Relaxed surfaces of CaO (P63/mmc)

Miller indices refer to the conventional cell with roughly a = 3.3 Å, c = 5.7 Å. A slab's termination, or an adsorbate's site, needn't be the most stable one. Unless it was free, the lattice is the bulk crystal's, which may come from another functional.

A (11-24) slab (20 Ca and 20 O atoms), relaxed in r2SCAN:
40
Lattice="5.7505 0 0 0 8.8261 0 0 0 24.8625" pbc="T T F"
Ca 5.675 2.112 7.609
O 0.727 4.344 7.619
Ca 0.075 6.525 7.609
O 5.024 8.757 7.619
Ca 3.042 0.439 8.514
Ca 2.708 4.852 8.514
O 3.833 2.832 8.65
O 1.917 7.245 8.65
O 0.958 1.694 9.646
O 4.792 6.107 9.646
Ca 5.656 3.942 9.769
Ca 0.094 8.355 9.769
Ca 2.833 2.491 10.718
Ca 2.917 6.904 10.718
O 3.83 0.341 10.761
O 1.921 4.754 10.761
Ca 5.733 1.409 11.94
O 4.776 3.574 11.92
Ca 0.018 5.822 11.94
O 0.974 7.987 11.92
Ca 2.893 0.008 12.922
O 1.901 2.256 12.943
Ca 2.857 4.421 12.922
O 3.849 6.669 12.943
O 4.796 1.076 14.102
Ca 5.709 3.339 14.144
O 0.954 5.489 14.102
Ca 0.042 7.752 14.144
Ca 2.781 1.888 15.093
Ca 2.969 6.301 15.093
O 3.833 4.136 15.217
O 1.917 8.549 15.217
O 0.958 2.998 16.212
O 4.792 7.411 16.212
Ca 5.583 0.978 16.349
Ca 0.167 5.391 16.349
O 3.602 1.486 17.243
O 2.149 5.899 17.243
Ca 2.8 3.718 17.253
Ca 2.951 8.131 17.253

A (10-11) slab (24 Ca and 24 O atoms), relaxed in r2SCAN:
48
Lattice="6.6401 0 0 1.66 6.4866 0 0 0 30.4841" pbc="T T F"
Ca 1.713 6.337 7.781
O 1.662 4.377 8.649
Ca 3.389 2.428 8.806
O 4.95 4.12 8.803
O 1.56 0.949 8.935
O 5.149 0.924 8.939
Ca 6.676 2.722 8.95
Ca 6.521 5.302 10.04
Ca 3.381 5.133 10.051
O 3.305 2.99 11.158
O 6.651 3.062 11.217
Ca 1.651 1.29 11.39
Ca 5.015 1.347 11.425
O 1.647 6.097 11.596
O 4.977 6.116 11.577
Ca 1.655 3.941 12.622
Ca 4.982 3.948 12.677
O 1.659 1.773 13.745
O 4.982 1.788 13.743
Ca 6.641 0.039 13.959
Ca 3.321 0.069 13.964
O 3.326 4.821 14.161
O 6.633 4.816 14.168
Ca 3.31 2.673 15.246
Ca 6.651 2.653 15.238
O 3.327 0.51 16.316
O 6.634 0.505 16.323
Ca 3.319 5.287 16.525
Ca 6.639 5.258 16.52
O 4.978 3.538 16.741
O 1.662 3.554 16.739
Ca 4.979 1.378 17.808
Ca 1.665 1.385 17.862
O 3.333 5.716 18.888
O 6.643 5.697 18.907
Ca 1.669 4.037 19.094
Ca 4.945 3.98 19.059
O 3.309 2.264 19.267
O 6.655 2.336 19.327
Ca 3.44 0.024 20.444
Ca 6.579 0.193 20.433
Ca 3.284 2.604 21.534
O 1.76 4.377 21.549
O 4.811 4.403 21.545
O 5.01 1.207 21.681
Ca 6.571 2.899 21.678
O 1.658 0.95 21.835
Ca 3.267 5.477 22.703

A (10-10) slab (10 Ca and 10 O atoms), relaxed in r2SCAN:
20
Lattice="3.32 0 0 0 5.8146 0 0 0 28.4378" pbc="T T F"
O 0 4.361 7.876
Ca 1.66 2.986 8.517
Ca 1.66 5.736 8.517
O 0 1.454 9.33
O 1.66 4.361 10.479
Ca 0 2.911 11.351
Ca 0 5.811 11.351
O 1.66 1.454 12.288
O 0 4.361 13.276
Ca 1.66 0 14.219
Ca 1.66 2.907 14.219
O 0 1.454 15.162
O 1.66 4.361 16.15
Ca 0 0.004 17.087
Ca 0 2.903 17.087
O 1.66 1.454 17.958
O 0 4.361 19.108
Ca 1.66 0.079 19.921
Ca 1.66 2.828 19.921
O 0 1.454 20.562

A (10-12) slab (14 Ca and 14 O atoms), relaxed in r2SCAN:
28
Lattice="3.32 0 0 0 8.1779 0 0 0 27.9675" pbc="T T F"
O 1.66 0.391 7.695
Ca 0 1.916 7.772
Ca 1.66 6.227 7.962
O 1.66 3.873 8.18
O 0 6.488 9.491
Ca 0 4.075 9.821
Ca 1.66 0.112 9.944
O 0 1.76 10.241
O 1.66 4.497 11.598
Ca 0 6.167 11.924
Ca 1.66 2.142 11.957
O 1.66 7.903 12.287
O 0 2.48 13.65
Ca 0 0.091 13.984
Ca 1.66 4.18 13.984
O 0 5.879 14.318
O 1.66 0.456 15.681
Ca 0 2.192 16.044
Ca 1.66 6.217 16.01
O 1.66 3.862 16.37
O 0 6.599 17.726
Ca 1.66 0.07 18.023
Ca 0 4.284 18.147
O 0 1.871 18.476
O 1.66 4.486 19.787
Ca 1.66 2.132 20.005
Ca 0 6.444 20.196
O 1.66 7.968 20.272

A (20-23) slab (36 Ca and 36 O atoms), relaxed in r2SCAN:
72
Lattice="6.6401 0 0 1.66 14.4789 0 0 0 25.412" pbc="T T F"
Ca 1.659 14.256 7.773
Ca 3.349 10.149 8.017
Ca 6.614 10.149 8.018
O 4.981 8.612 8.175
O 1.661 8.669 8.205
O 1.661 12.136 8.232
O 4.982 11.745 8.333
Ca 1.66 6.492 8.816
Ca 4.977 6.462 8.82
O 1.529 0.762 9.027
O 5.113 0.766 9.024
Ca 3.322 2.235 9.145
Ca 6.644 2.521 9.296
O 1.66 4.195 9.332
O 4.974 4.175 9.338
Ca 3.416 12.6 9.707
Ca 6.55 12.596 9.714
O 3.32 6.947 10.297
O 6.639 6.957 10.307
Ca 1.663 8.82 10.49
Ca 4.98 8.824 10.468
O 3.308 10.453 10.608
O 6.654 10.451 10.607
Ca 3.32 4.612 10.949
Ca 6.635 4.698 11.031
O 1.659 13.362 11.447
O 4.98 13.358 11.41
Ca 1.639 0.538 11.459
Ca 5.001 0.545 11.453
O 3.313 2.284 11.524
O 6.645 2.352 11.601
Ca 4.975 11.124 12.205
Ca 1.663 11.157 12.17
O 1.66 5.271 12.581
O 4.977 5.282 12.569
Ca 3.32 7.005 12.706
Ca 6.64 7.005 12.706
O 1.663 8.729 12.843
O 4.98 8.739 12.831
Ca 1.665 2.887 13.207
Ca 4.977 2.853 13.242
O 6.635 11.659 13.811
O 3.327 11.726 13.888
O 4.981 0.649 13.965
O 1.66 0.652 14.002
Ca 1.639 13.465 13.958
Ca 5.001 13.473 13.953
Ca 6.645 9.312 14.381
Ca 3.32 9.399 14.462
O 3.332 3.557 14.804
O 6.627 3.56 14.805
Ca 1.66 5.186 14.944
Ca 4.977 5.191 14.922
O 3.321 7.063 15.115
O 6.641 7.054 15.105
Ca 3.224 1.41 15.705
Ca 6.731 1.414 15.698
O 1.666 9.835 16.074
O 4.98 9.815 16.08
Ca 6.636 11.49 16.116
Ca 3.318 11.776 16.267
O 1.527 13.244 16.388
O 5.111 13.249 16.385
Ca 1.663 7.548 16.592
Ca 4.98 7.518 16.596
O 1.658 2.266 17.079
O 4.979 1.874 17.18
O 4.979 5.341 17.207
O 1.659 5.399 17.237
Ca 3.291 3.861 17.395
Ca 6.666 3.861 17.394
Ca 6.641 14.233 17.639
